Relaxed structures: CaB2GeO6

In CaB2GeO6, one Ge atom in 4 was replaced by Cr or Bi. All runs used one cell of 40 atoms, in which the atoms and the lattice relaxed.

Cr substituting for Ge in CaB2GeO6 (R-3), 1 in 4, spin-polarized, relaxed in HSE06:
{"group": "R-3", "cell": {"a": 9.419, "c": 15.691}, "sites": [["B", "6c", 0, 0, 0.2668], ["B", "18f", 0.0008, 0.5005, 0.2666], ["Ca", "3b", 0, 0, 0.5], ["Ca", "9d", 0, 0.5, 0.5], ["Cr", "3a", 0, 0, 0], ["Ge", "9e", 0, 0.5, 0], ["O", "18f", 0.0101, 0.8098, 0.5963], ["O", "18f", 0.0106, 0.309, 0.596], ["O", "18f", 0.0245, 0.8682, 0.2625], ["O", "18f", 0.0344, 0.1784, 0.0709]]}

Cr substituting for Ge in CaB2GeO6 (R-3), 1 in 4, spin-polarized, relaxed in PBEsol:
{"group": "R-3", "cell": {"a": 9.433, "c": 15.577}, "sites": [["B", "6c", 0, 0, 0.2663], ["B", "18f", 0.0005, 0.5004, 0.2662], ["Ca", "3b", 0, 0, 0.5], ["Ca", "9d", 0, 0.5, 0.5], ["Cr", "3a", 0, 0, 0], ["Ge", "9e", 0, 0.5, 0], ["O", "18f", 0.0103, 0.8118, 0.5957], ["O", "18f", 0.0109, 0.3112, 0.5954], ["O", "18f", 0.0226, 0.8664, 0.2617], ["O", "18f", 0.0325, 0.1783, 0.0715]]}

Cr substituting for Ge in CaB2GeO6 (R-3), 1 in 4, spin-polarized, relaxed in r2SCAN:
{"group": "R-3", "cell": {"a": 9.433, "c": 15.614}, "sites": [["B", "6c", 0, 0, 0.2662], ["B", "18f", 0.0011, 0.5007, 0.266], ["Ca", "3b", 0, 0, 0.5], ["Ca", "9d", 0, 0.5, 0.5], ["Cr", "3a", 0, 0, 0], ["Ge", "9e", 0, 0.5, 0], ["O", "18f", 0.0099, 0.8104, 0.596], ["O", "18f", 0.0106, 0.3094, 0.5958], ["O", "18f", 0.0243, 0.8679, 0.2621], ["O", "18f", 0.034, 0.179, 0.0716]]}

Cr substituting for Ge in CaB2GeO6 (R-3), 1 in 4, spin-polarized, relaxed in r2SCAN+rVV10:
{"group": "R-3", "cell": {"a": 9.418, "c": 15.511}, "sites": [["B", "6c", 0, 0, 0.2658], ["B", "18f", 0.0011, 0.5007, 0.2657], ["Ca", "3b", 0, 0, 0.5], ["Ca", "9d", 0, 0.5, 0.5], ["Cr", "3a", 0, 0, 0], ["Ge", "9e", 0, 0.5, 0], ["O", "18f", 0.0098, 0.8106, 0.5957], ["O", "18f", 0.0105, 0.3096, 0.5954], ["O", "18f", 0.0241, 0.8676, 0.2617], ["O", "18f", 0.0337, 0.1789, 0.0719]]}

Bi substituting for Ge in CaB2GeO6 (R-3), 1 in 4, spin-polarized, relaxed in HSE06:
{"group": "R-3", "cell": {"a": 9.534, "c": 16.101}, "sites": [["B", "6c", 0, 0, 0.2688], ["B", "18f", 0.0129, 0.507, 0.2629], ["Bi", "3a", 0, 0, 0], ["Ca", "3b", 0, 0, 0.5], ["Ca", "9d", 0, 0.5, 0.5], ["Ge", "9e", 0, 0.5, 0], ["O", "18f", 0.0061, 0.8161, 0.597], ["O", "18f", 0.0111, 0.3085, 0.5995], ["O", "18f", 0.0254, 0.8695, 0.2642], ["O", "18f", 0.0417, 0.1961, 0.0846]]}

Bi substituting for Ge in CaB2GeO6 (R-3), 1 in 4, spin-polarized, relaxed in PBEsol:
{"group": "R-3", "cell": {"a": 9.554, "c": 15.994}, "sites": [["B", "6c", 0, 0, 0.2685], ["B", "18f", 0.0132, 0.5069, 0.2624], ["Bi", "3a", 0, 0, 0], ["Ca", "3b", 0, 0, 0.5], ["Ca", "9d", 0, 0.5, 0.5], ["Ge", "9e", 0, 0.5, 0], ["O", "18f", 0.0064, 0.8185, 0.5965], ["O", "18f", 0.011, 0.3104, 0.5987], ["O", "18f", 0.0229, 0.8674, 0.2636], ["O", "18f", 0.0408, 0.1972, 0.0856]]}

Bi substituting for Ge in CaB2GeO6 (R-3), 1 in 4, spin-polarized, relaxed in r2SCAN:
{"group": "R-3", "cell": {"a": 9.545, "c": 16.036}, "sites": [["B", "6c", 0, 0, 0.2684], ["B", "18f", 0.0133, 0.5069, 0.2623], ["Bi", "3a", 0, 0, 0], ["Ca", "3b", 0, 0, 0.5], ["Ca", "9d", 0, 0.5, 0.5], ["Ge", "9e", 0, 0.5, 0], ["O", "18f", 0.0061, 0.8169, 0.5968], ["O", "18f", 0.0107, 0.3089, 0.5992], ["O", "18f", 0.0246, 0.8687, 0.2639], ["O", "18f", 0.042, 0.1968, 0.0855]]}

Bi substituting for Ge in CaB2GeO6 (R-3), 1 in 4, spin-polarized, relaxed in r2SCAN+rVV10:
{"group": "R-3", "cell": {"a": 9.529, "c": 15.924}, "sites": [["B", "6c", 0, 0, 0.268], ["B", "18f", 0.0133, 0.5067, 0.2619], ["Bi", "3a", 0, 0, 0], ["Ca", "3b", 0, 0, 0.5], ["Ca", "9d", 0, 0.5, 0.5], ["Ge", "9e", 0, 0.5, 0], ["O", "18f", 0.0061, 0.8171, 0.5965], ["O", "18f", 0.0104, 0.3091, 0.5988], ["O", "18f", 0.0241, 0.8682, 0.2637], ["O", "18f", 0.042, 0.1966, 0.0859]]}
